Relaxed surfaces of BiAg3Cl6 (R-3)

Miller indices refer to the conventional cell with roughly a = 7.0 Å, c = 19.0 Å. A slab's termination, or an adsorbate's site, needn't be the most stable one. Unless it was free, the lattice is the bulk crystal's, which may come from another functional.

A (0001) slab (18 Ag, 6 Bi and 36 Cl atoms), relaxed in r2SCAN with the first 34 atoms held:
60
Lattice="6.9718 0 0 0 12.0755 0 0 0 32.8735" pbc="T T F"
Cl 1.198 2.118 11.791
Cl 4.721 3.941 11.791
Cl 1.052 6.016 11.791
Cl 4.684 8.156 11.791
Cl 1.235 9.979 11.791
Cl 4.538 12.054 11.791
Ag 0 4.025 13.368
Ag 3.486 10.063 13.368
Cl 5.919 2.034 14.945
Cl 2.251 4.109 14.945
Cl 5.774 5.932 14.945
Cl 2.434 8.072 14.945
Cl 5.737 10.147 14.945
Cl 2.288 11.97 14.945
Ag 3.486 2.013 16.083
Ag 0 8.05 16.083
Bi 0 0 16.437
Bi 3.486 6.038 16.437
Ag 0 4.025 16.79
Ag 3.486 10.063 16.79
Cl 4.684 0.106 17.929
Cl 1.235 1.928 17.929
Cl 4.538 4.004 17.929
Cl 1.198 6.143 17.929
Cl 4.721 7.966 17.929
Cl 1.052 10.042 17.929
Ag 3.486 2.013 19.506
Ag 0 8.05 19.506
Cl 2.434 0.021 21.083
Cl 5.737 2.097 21.083
Cl 2.288 3.92 21.083
Cl 5.919 6.059 21.083
Cl 2.251 8.135 21.083
Cl 5.774 9.957 21.083
Cl 5.818 9.899 8.629
Cl 2.51 0.051 8.69
Cl 5.737 2.102 8.695
Cl 2.438 4.008 8.797
Cl 5.724 6.134 8.779
Cl 2.218 7.899 8.772
Ag 0.04 12.034 9.234
Ag 0.037 4.111 9.974
Ag 3.465 9.947 9.951
Bi 3.526 2.088 10.195
Bi 6.943 7.972 10.182
Ag 3.479 6.068 10.471
Ag 6.97 12.069 12.225
Ag 0.002 0.006 20.648
Ag 3.493 6.007 22.403
Bi 0.029 4.104 22.691
Bi 3.446 9.988 22.678
Ag 3.507 2.129 22.923
Ag 6.935 7.965 22.899
Ag 6.931 0.041 23.639
Cl 4.754 4.176 24.101
Cl 1.248 5.942 24.095
Cl 4.534 8.067 24.077
Cl 1.154 2.177 24.244
Cl 1.235 9.974 24.178
Cl 4.462 12.024 24.183

A (0001) slab (9 Ag, 3 Bi and 18 Cl atoms), relaxed in r2SCAN with the first 14 atoms held:
30
Lattice="6.9718 0 0 -3.4859 6.0377 0 0 0 31.2965" pbc="T T F"
Cl 1.198 2.118 11.791
Cl -2.251 3.941 11.791
Cl 1.052 6.016 11.791
Ag 0 4.025 13.368
Cl -1.052 2.034 14.945
Cl 2.251 4.109 14.945
Cl -1.198 5.932 14.945
Ag 3.486 2.013 16.083
Bi 0 0 16.437
Ag 0 4.025 16.79
Cl 4.684 0.106 17.929
Cl 1.235 1.928 17.929
Cl 4.538 4.004 17.929
Ag 3.486 2.013 19.506
Cl 2.33 0.091 8.747
Cl 5.728 1.972 8.747
Cl 2.4 3.975 8.747
Ag 0 4.025 9.941
Ag 0 0 10.073
Bi 3.486 2.013 10.178
Ag 0 0 13.066
Cl 2.303 0.021 20.771
Cl 5.803 1.984 20.771
Cl 2.353 4.033 20.771
Bi 0 4.025 22.335
Ag 0 0 22.364
Ag 3.486 2.013 22.724
Cl 1.062 2.084 23.787
Cl -2.212 4.076 23.787
Cl 1.15 5.915 23.787

A (01-12) slab (9 Ag, 3 Bi and 18 Cl atoms), relaxed in r2SCAN with the first 14 atoms held:
30
Lattice="6.9718 0 0 0 7.3399 0 0 0 29.5957" pbc="T T F"
Ag 3.486 7.25 11.626
Cl 1.052 0.85 12.268
Cl 2.434 4.615 12.279
Ag 0 5.555 12.921
Cl 4.721 7.052 14.003
Cl 5.774 3.441 14.068
Ag 0 1.077 14.798
Bi 3.486 4.747 14.798
Cl 1.198 6.052 15.528
Cl 2.251 2.442 15.592
Ag 0 3.939 16.675
Cl 5.919 1.304 17.328
Cl 4.538 4.879 17.317
Ag 3.486 2.244 17.97
Cl 5.751 0.585 7.334
Ag 3.585 1.424 8.152
Cl 1.569 2.788 8.655
Cl 2.281 6.488 9.065
Bi 0.052 0.657 9.671
Ag 3.509 4.197 9.859
Cl 5.726 5.753 10.487
Cl 4.89 2.049 10.686
Cl 2.082 0.105 18.91
Cl 1.246 3.741 19.109
Ag 3.463 5.297 19.737
Bi 6.92 1.496 19.925
Cl 4.691 3.005 20.53
Cl 5.403 6.706 20.941
Ag 3.387 0.73 21.444
Cl 1.221 1.569 22.261

A (10-11) slab (18 Ag, 6 Bi and 36 Cl atoms), relaxed in r2SCAN with the first 34 atoms held:
60
Lattice="7.3399 0 0 -0.7179 12.2707 0 0 0 31.6716" pbc="T T F"
Cl 4.617 4.235 11.566
Cl 0.588 10.37 11.566
Ag 2.503 2.61 11.901
Ag 5.814 8.746 11.901
Cl 7.208 1.475 12.396
Cl 3.179 7.61 12.396
Ag 6.981 4.155 12.967
Ag 2.952 10.29 12.967
Cl 3.443 0.699 13.539
Cl 6.754 6.835 13.539
Ag 4.119 5.699 14.034
Ag 0.09 11.835 14.034
Cl 2.006 4.075 14.368
Cl 5.317 10.21 14.368
Cl 5.616 3.53 15.271
Cl 1.587 9.665 15.271
Bi 3.311 2.174 15.836
Bi 6.622 8.31 15.836
Cl 1.006 0.819 16.401
Cl 4.317 6.954 16.401
Cl 4.617 0.274 17.304
Cl 0.588 6.409 17.304
Ag 5.814 4.785 17.638
Ag 1.785 10.92 17.638
Cl 3.179 3.649 18.133
Cl 6.49 9.785 18.133
Ag 6.981 0.194 18.704
Ag 2.952 6.329 18.704
Cl 6.754 2.874 19.276
Cl 2.725 9.009 19.276
Ag 4.119 1.738 19.771
Ag 0.09 7.874 19.771
Cl 2.006 0.114 20.105
Cl 5.317 6.249 20.105
Cl 6.641 10.771 7.795
Cl 3.404 4.489 7.923
Cl 2.519 8.043 8.192
Ag 1.267 3.326 8.411
Ag 4.577 9.453 8.511
Cl 6.41 2.158 8.563
Ag 0.525 8.996 9.364
Cl 5.905 7.191 9.593
Cl 2.421 1.065 9.672
Bi 7.312 0.177 10.005
Bi 3.412 6.069 10.032
Cl 4.329 10.889 10.739
Cl 1.112 4.857 10.768
Cl 1.575 5.73 20.932
Cl 4.792 11.762 20.903
Bi 2.493 10.55 21.64
Bi 6.65 4.171 21.666
Cl 4.201 3.284 21.999
Cl -0.001 9.428 22.079
Ag 5.379 7.623 22.307
Cl 0.212 2.19 23.108
Ag 1.327 7.166 23.161
Ag 5.355 1.022 23.26
Cl 3.385 8.576 23.479
Cl 2.5 12.13 23.748
Cl 6.603 5.848 23.877
